Relaxed point defects in DyPdPb (P-62m)

Each is one defect in a periodic cell, named by the atoms that it adds and removes. Nearby atoms may have rearranged, and its site needn't be the most stable one. Unless it was free, the lattice is the bulk crystal's, which may come from another functional.

One interstitial H atom (Dy6HPb6Pd6), relaxed in r2SCAN with the lattice free:
19
Lattice="0 -0.0001 7.8684 3.8606 6.6867 0 -7.7211 0 0" pbc="T T T"
Pd -0.095 4.449 1.827
Pb -2.148 0 1.928
Pb 0.94 1.764 1.928
Pb -2.937 4.895 1.928
Pd -3.956 2.22 2.012
Dy -1.607 2.694 3.883
Dy 2.18 4.016 3.883
Dy -0.858 6.636 3.883
Pd 3.766 6.678 3.883
Pb -2.148 0 5.838
Pb 0.94 1.764 5.838
Pd -3.956 2.22 5.754
Pb -2.937 4.895 5.838
Pd -0.095 4.449 5.94
Dy -4.733 0.051 7.817
Dy -1.689 2.631 7.817
Dy 2.276 3.977 7.817
H -0.095 4.449 7.817
Pd 3.766 6.678 7.818
